Relaxed surfaces of NaNi2S2 (P-3m1)

Miller indices refer to the conventional cell with roughly a = 3.7 Å, c = 6.8 Å. A slab's termination, or an adsorbate's site, needn't be the most stable one. Unless it was free, the lattice is the bulk crystal's, which may come from another functional.

A (0001) slab (4 Na, 8 Ni and 8 S atoms), relaxed in RPBE:
20
Lattice="3.7271 0 0 0 6.4556 0 0 0 28.7325" pbc="T T F"
Na 0 6.447 7.71
S 1.864 1.104 9.348
S 0 4.281 9.383
Ni 0 2.159 10.104
Ni 1.864 5.369 10.099
Ni 1.864 1.08 11.66
Ni 0 4.303 11.658
S 0 2.148 12.396
S 1.864 5.382 12.385
Na 0 0.002 14.371
Na 1.864 3.225 14.362
S 1.864 1.079 16.337
S 0 4.301 16.347
Ni 0 2.148 17.072
Ni 1.864 5.381 17.074
Ni 1.864 1.068 18.628
Ni 0 4.314 18.634
S 1.864 5.403 19.349
S 0 2.124 19.384
Na 1.864 3.237 21.022

A (0001) slab with Cl added as an adsorbate (1 Cl, 8 Na, 16 Ni and 16 S atoms), relaxed in RPBE with the first 22 atoms held:
41
Lattice="3.7271 6.4556 0 -3.7271 6.4556 0 0 0 28.7325" pbc="T T F"
Na 0 6.447 6.46
Na 0 12.902 6.46
S 0 4.281 8.133
S -1.864 7.559 8.098
S 1.864 7.559 8.098
S 0 10.736 8.133
Ni -1.864 5.369 8.849
Ni 1.864 5.369 8.849
Ni 0 2.159 8.854
Ni 0 8.615 8.854
Ni 0 4.303 10.408
Ni -1.864 7.536 10.41
Ni 1.864 7.536 10.41
Ni 0 10.758 10.408
S 0 2.148 11.146
S -1.864 5.382 11.135
S 1.864 5.382 11.135
S 0 8.604 11.146
Na 0 0.002 13.121
Na 0 6.458 13.121
Na -1.864 9.681 13.112
Na 1.864 9.681 13.112
S 0 4.305 15.09
S -1.854 7.535 15.093
S 1.854 7.535 15.093
S 0 10.756 15.106
Ni 0 2.148 15.786
Ni -1.865 5.381 15.805
Ni 1.865 5.381 15.805
Ni 0 8.611 15.828
Ni 0 4.309 17.357
Ni -1.845 7.525 17.377
Ni 1.845 7.525 17.377
Ni 0 10.767 17.381
S 0 2.135 18.028
S -1.86 5.383 18.063
S 1.86 5.383 18.063
S 0 8.616 18.137
Na -1.764 3.222 20.124
Na 1.764 3.222 20.124
Cl 0 3.326 21.948

A (0001) slab (8 Na, 16 Ni and 16 S atoms), relaxed in RPBE with the first 22 atoms held:
40
Lattice="3.7271 6.4556 0 -3.7271 6.4556 0 0 0 28.7325" pbc="T T F"
Na 0 6.447 6.46
Na 0 12.902 6.46
S 0 4.281 8.133
S -1.864 7.559 8.098
S 1.864 7.559 8.098
S 0 10.736 8.133
Ni -1.864 5.369 8.849
Ni 1.864 5.369 8.849
Ni 0 2.159 8.854
Ni 0 8.615 8.854
Ni 0 4.303 10.408
Ni -1.864 7.536 10.41
Ni 1.864 7.536 10.41
Ni 0 10.758 10.408
S 0 2.148 11.146
S -1.864 5.382 11.135
S 1.864 5.382 11.135
S 0 8.604 11.146
Na 0 0.002 13.121
Na 0 6.458 13.121
Na -1.864 9.681 13.112
Na 1.864 9.681 13.112
S 0 4.299 15.094
S -1.864 7.535 15.085
S 1.864 7.535 15.085
S 0 10.755 15.094
Ni 0 2.147 15.818
Ni -1.864 5.38 15.818
Ni 1.864 5.38 15.818
Ni 0 8.602 15.818
Ni 0 4.311 17.38
Ni -1.864 7.522 17.376
Ni 1.864 7.522 17.376
Ni 0 10.766 17.38
S 0 2.123 18.13
S -1.864 5.397 18.09
S 1.864 5.397 18.09
S 0 8.578 18.13
Na -1.865 3.237 19.77
Na 1.865 3.237 19.77
